Relaxed surfaces of AlVO3 (R3c)

Miller indices refer to the conventional cell with roughly a = 4.9 Å, c = 13.5 Å. A slab's termination, or an adsorbate's site, needn't be the most stable one. Unless it was free, the lattice is the bulk crystal's, which may come from another functional.

A (01-12) slab (6 Al, 18 O and 6 V atoms, net moment 12 μB), relaxed in r2SCAN with the first 10 atoms held:
30
Lattice="4.9265 0 0 0 5.2586 0 0 0 23.9077" pbc="T T F"
O 1.812 1.527 10.868
O 0.652 4.157 10.868
V 0 2.245 11.237
V 2.463 4.874 11.237
O 3.953 0.742 12.09
O 3.436 3.371 12.09
Al 2.463 1.914 12.715
Al 0 4.543 12.715
O 1.625 0.131 13.039
O 0.838 2.761 13.039
O 3.167 1.138 7.339
O 4.223 3.767 7.339
V 4.802 1.954 7.692
V 2.588 4.583 7.692
O 0.96 0.438 8.443
O 1.504 3.067 8.443
Al 2.437 1.594 9.11
Al 0.026 4.224 9.11
O 4.081 2.425 9.475
O 3.309 5.055 9.475
O 3.096 1.849 14.417
O 4.293 4.478 14.417
V 0.048 2.574 14.894
V 2.415 5.204 14.894
O 0.96 1.088 15.838
O 1.503 3.717 15.838
Al 2.601 2.228 16.156
Al 4.789 4.857 16.156
O 3.321 0.559 16.543
O 4.069 3.188 16.543

A (11-20) slab (10 Al, 30 O and 10 V atoms, net moment 20 μB), relaxed in r2SCAN:
50
Lattice="5.2586 0 0 0.6431 7.177 0 0 0 26.3594" pbc="T T F"
O 3.059 5.461 7.359
O 4.799 2.85 7.505
O 0.848 0.692 7.669
V 4.4 4.598 8.145
V 4.246 1.071 8.282
Al 1.722 6.178 8.31
Al 1.115 2.451 8.394
O 1.216 4.263 8.822
O 5.101 6.38 8.972
O 2.697 1.908 9.189
O 5.316 1.86 9.83
O 2.487 6.432 9.926
O 3.858 4.26 10.049
Al 3.882 2.531 10.747
V 1.933 4.609 10.669
Al 4.256 6.075 10.675
V 1.619 1.02 10.762
O 3.521 0.646 11.358
O 2.123 2.818 11.553
O 5.697 5.475 11.667
O 3.057 5.445 12.21
O 4.749 2.83 12.358
O 0.887 0.658 12.544
V 4.232 1.034 13.184
Al 1.278 2.498 13.197
V 4.553 4.623 13.175
Al 1.6 6.087 13.163
O 1.209 4.247 13.815
O 5.07 6.419 14.002
O 2.735 1.856 14.149
O 5.376 1.886 14.692
O 2.445 6.407 14.806
O 3.843 4.235 15.001
V 1.94 4.609 15.597
Al 4.204 6.12 15.612
V 1.612 1.021 15.69
Al 3.935 2.486 15.685
O 3.537 0.672 16.31
O 2.165 2.843 16.434
O 5.637 5.449 16.53
O 3.019 5.496 17.17
O 4.779 2.791 17.388
O 0.894 0.674 17.538
Al 1.4 2.589 18.05
Al 1.437 6.039 17.965
V 4.568 4.659 18.077
V 4.079 1.01 18.215
O 1.17 4.28 18.69
O 5.121 6.438 18.855
O 2.738 1.873 19

A (0001) slab (6 Al, 18 O and 6 V atoms, net moment 12 μB), relaxed in r2SCAN with the first 12 atoms held:
30
Lattice="4.9265 0 0 -2.4633 4.2665 0 0 0 27.3076" pbc="T T F"
V 0 0 11.182
Al 0 2.844 11.703
O 0.652 1.344 12.59
O -1.625 3.03 12.59
O 0.973 4.159 12.59
V 2.463 1.422 13.393
Al 0 0 13.914
O 1.625 0.186 14.802
O 3.953 1.314 14.802
O 1.812 2.766 14.802
V 0 2.844 15.605
Al 2.463 1.422 16.126
Al 0 0 7.982
O 3.246 0.124 8.121
O 0.948 1.393 8.121
O 3.196 2.749 8.121
V 0 2.844 8.997
Al 2.463 1.422 9.278
O -0.841 1.571 10.323
O 1.523 2.752 10.323
O -0.682 4.21 10.323
O 0.816 1.577 17.013
O -1.506 2.771 17.013
O 0.689 4.185 17.013
V 0 0 18.043
Al 0 2.844 18.234
O -0.736 1.444 19.208
O 1.581 2.907 19.208
O -0.845 4.182 19.208
V 2.463 1.422 19.68

A (10-14) slab (16 Al, 48 O and 16 V atoms, net moment 32 μB), relaxed in r2SCAN with the first 36 atoms held:
80
Lattice="7.2058 0 0 0 9.853 0 0 0 25.0351" pbc="T T F"
O 7.082 0.838 10.592
O 3.479 4.088 10.592
O 7.082 5.765 10.592
O 3.479 9.015 10.592
V 1.638 0 10.945
V 5.241 0 10.945
V 1.638 4.927 10.945
V 5.241 4.927 10.945
Al 3.081 2.463 11.406
Al 6.684 2.463 11.406
Al 3.081 7.39 11.406
Al 6.684 7.39 11.406
O 4.81 1.812 11.626
O 1.207 3.115 11.626
O 4.81 6.738 11.626
O 1.207 8.041 11.626
O 2.353 0.973 12.518
O 5.956 3.953 12.518
O 2.353 5.9 12.518
O 5.956 8.88 12.518
O 6.847 1.625 13.21
O 3.244 3.302 13.21
O 6.847 6.551 13.21
O 3.244 8.228 13.21
V 1.404 2.463 13.563
V 5.006 2.463 13.563
V 1.404 7.39 13.563
V 5.006 7.39 13.563
Al 2.846 0 14.025
Al 6.449 0 14.025
Al 2.846 4.927 14.025
Al 6.449 4.927 14.025
O 4.575 0.652 14.245
O 0.972 4.275 14.245
O 4.575 5.578 14.245
O 0.972 9.201 14.245
O 2.767 0.946 7.371
O 6.369 8.907 7.371
O 3.752 3.322 7.978
O 0.149 6.531 7.978
O 0.04 1.763 8.053
V 1.941 2.266 8.148
V 5.544 7.587 8.148
O 3.643 8.09 8.053
V 5.41 2.438 8.382
V 1.807 7.415 8.382
Al 6.913 0.071 8.75
O 1.484 4.31 8.829
O 5.087 5.543 8.829
Al 3.311 9.782 8.75
Al 3.384 4.776 8.926
Al 6.987 5.077 8.926
O 5.02 0.666 9.026
O 1.417 9.187 9.026
O 6.208 3.483 9.84
O 2.605 6.37 9.84
O 2.545 1.507 9.903
O 6.147 8.346 9.903
O 2.078 1.393 15.13
O 5.812 3.428 15.101
O 2.209 6.425 15.101
O 5.681 8.46 15.13
O 3.1 4.104 15.87
O 6.703 5.749 15.87
O 6.552 0.93 16.064
O 2.95 8.923 16.064
V 4.643 0.192 16.23
V 1.04 9.661 16.23
V 4.955 4.823 16.342
V 1.352 5.03 16.342
Al 2.59 2.483 16.447
Al 6.193 7.37 16.447
Al 6.543 2.658 16.578
Al 2.94 7.195 16.578
O 1.001 3.086 16.98
O 4.604 6.767 16.98
O 3.841 1.502 17.16
O 0.238 8.351 17.16
O 5.516 3.703 17.582
O 1.913 6.15 17.582
